Relaxed surfaces of Ti3MoB4 (Pm)

Miller indices refer to the conventional cell with roughly a = 4.5 Å, b = 3.0 Å, c = 6.0 Å, beta = 90.4°. A slab's termination, or an adsorbate's site, needn't be the most stable one. Unless it was free, the lattice is the bulk crystal's, which may come from another functional.

A (101) slab (8 B, 2 Mo and 6 Ti atoms), relaxed in r2SCAN with the first 8 atoms held:
16
Lattice="3.0498 0 0 0 7.562 0 0 0 21.0394" pbc="T T F"
Mo 1.525 7.062 6.235
Ti 0 4.917 6.573
Ti 0 1.633 7.335
B 1.525 3.429 7.636
B 0 6.929 7.86
B 1.525 0.208 8.37
B 0 3.7 8.591
Ti 1.525 5.443 8.827
Mo 1.525 2.322 9.661
Ti 0 0.067 10.052
Ti 0 4.469 11.119
B 1.525 6.245 11.412
B 0 2.161 11.501
B 1.525 2.929 11.779
B 0 6.638 12.085
Ti 1.525 0.684 12.42

A (101) slab (8 B, 2 Mo and 6 Ti atoms), relaxed in r2SCAN with the first 8 atoms held:
16
Lattice="3.0498 0 0 0 7.562 0 0 0 21.0394" pbc="T T F"
Ti 1.525 0.682 6.088
B 0 6.624 6.398
B 1.525 2.917 6.711
B 0 2.153 7.001
B 1.525 6.228 7.071
Ti 0 4.464 7.401
Ti 0 0 8.439
Mo 1.525 2.362 8.827
Ti 1.525 5.437 9.631
B 0 3.68 9.942
B 1.525 0.195 10.14
B 0 6.909 10.618
B 1.525 3.472 10.881
Ti 0 1.623 11.186
Ti 0 4.933 11.934
Mo 1.525 7.054 12.261

A (101) slab with H added as an adsorbate (16 B, 1 H, 4 Mo and 12 Ti atoms), relaxed in r2SCAN with the first 16 atoms held:
33
Lattice="6.0995 0 0 0 7.562 0 0 0 21.0394" pbc="T T F"
Ti 1.525 0.682 6.088
Ti 4.575 0.682 6.088
B 0 6.624 6.398
B 3.05 6.624 6.398
B 1.525 2.917 6.711
B 4.575 2.917 6.711
B 0 2.153 7.001
B 3.05 2.153 7.001
B 1.525 6.228 7.071
B 4.575 6.228 7.071
Ti 0 4.464 7.401
Ti 3.05 4.464 7.401
Ti 0 0 8.439
Ti 3.05 0 8.439
Mo 1.525 2.362 8.827
Mo 4.575 2.362 8.827
Ti 1.524 5.437 9.631
Ti 4.575 5.437 9.63
B 0 3.683 9.93
B 3.05 3.683 9.935
B 1.525 0.198 10.144
B 4.574 0.198 10.144
B 0 6.911 10.619
B 3.049 6.92 10.604
B 1.522 3.471 10.874
B 4.577 3.472 10.874
Ti 0 1.629 11.178
Ti 3.05 1.625 11.183
Ti 0 4.924 11.942
Ti 3.049 4.93 11.927
Mo 1.538 7.03 12.267
Mo 4.561 7.029 12.267
H 0 6.422 13.345

A (101) slab with H added as an adsorbate (16 B, 1 H, 4 Mo and 12 Ti atoms), relaxed in r2SCAN with the first 16 atoms held:
33
Lattice="6.0995 0 0 0 7.562 0 0 0 21.0394" pbc="T T F"
Ti 1.525 0.682 6.088
Ti 4.575 0.682 6.088
B 0 6.624 6.398
B 3.05 6.624 6.398
B 1.525 2.917 6.711
B 4.575 2.917 6.711
B 0 2.153 7.001
B 3.05 2.153 7.001
B 1.525 6.228 7.071
B 4.575 6.228 7.071
Ti 0 4.464 7.401
Ti 3.05 4.464 7.401
Ti 0 0 8.439
Ti 3.05 0 8.439
Mo 1.525 2.362 8.827
Mo 4.575 2.362 8.827
Ti 1.525 5.435 9.629
Ti 4.575 5.433 9.624
B 3.05 3.683 9.939
B 6.099 3.683 9.939
B 1.525 0.199 10.145
B 4.575 0.191 10.14
B 3.051 6.904 10.614
B 6.098 6.904 10.614
B 1.525 3.459 10.863
B 4.575 3.478 10.884
Ti 0.013 1.615 11.187
Ti 3.036 1.615 11.187
Ti 0.017 4.907 11.958
Ti 3.033 4.907 11.958
Mo 1.525 7.012 12.239
Mo 4.575 7.044 12.253
H 1.525 5.358 13.255

A (101) slab (16 B, 4 Mo and 12 Ti atoms), relaxed in HSE06+D4 with the first 16 atoms held:
32
Lattice="6.0995 0 0 0 7.562 0 0 0 21.0394" pbc="T T F"
Ti 1.525 0.682 6.088
Ti 4.575 0.682 6.088
B 0 6.624 6.398
B 3.05 6.624 6.398
B 1.525 2.917 6.711
B 4.575 2.917 6.711
B 0 2.153 7.001
B 3.05 2.153 7.001
B 1.525 6.228 7.071
B 4.575 6.228 7.071
Ti 0 4.464 7.401
Ti 3.05 4.464 7.401
Ti 0 0 8.439
Ti 3.05 0 8.439
Mo 1.525 2.362 8.827
Mo 4.575 2.362 8.827
Ti 1.525 5.432 9.601
Ti 4.575 5.432 9.601
B 0 3.688 9.892
B 3.05 3.688 9.892
B 1.525 0.19 10.105
B 4.575 0.19 10.105
B 0 6.896 10.585
B 3.05 6.896 10.585
B 1.525 3.473 10.857
B 4.575 3.473 10.857
Ti 0 1.615 11.119
Ti 3.05 1.615 11.119
Ti 0 4.945 11.876
Ti 3.05 4.945 11.876
Mo 1.525 7.048 12.207
Mo 4.575 7.048 12.207

A (101) slab with H added as an adsorbate (16 B, 1 H, 4 Mo and 12 Ti atoms), relaxed in HSE06+D4 with the first 16 atoms held:
33
Lattice="6.0995 0 0 0 7.562 0 0 0 21.0394" pbc="T T F"
Ti 1.525 0.682 6.088
Ti 4.575 0.682 6.088
B 0 6.624 6.398
B 3.05 6.624 6.398
B 1.525 2.917 6.711
B 4.575 2.917 6.711
B 0 2.153 7.001
B 3.05 2.153 7.001
B 1.525 6.228 7.071
B 4.575 6.228 7.071
Ti 0 4.464 7.401
Ti 3.05 4.464 7.401
Ti 0 0 8.439
Ti 3.05 0 8.439
Mo 1.525 2.362 8.827
Mo 4.575 2.362 8.827
Ti 1.526 5.438 9.604
Ti 4.573 5.438 9.604
B 0 3.695 9.872
B 3.05 3.694 9.884
B 1.525 0.2 10.105
B 4.575 0.2 10.105
B 0 6.905 10.585
B 3.049 6.911 10.567
B 1.523 3.475 10.848
B 4.576 3.475 10.848
Ti 0 1.635 11.104
Ti 3.05 1.621 11.117
Ti 0 4.933 11.881
Ti 3.049 4.948 11.871
Mo 1.539 7.023 12.214
Mo 4.56 7.022 12.213
H 0 6.423 13.264
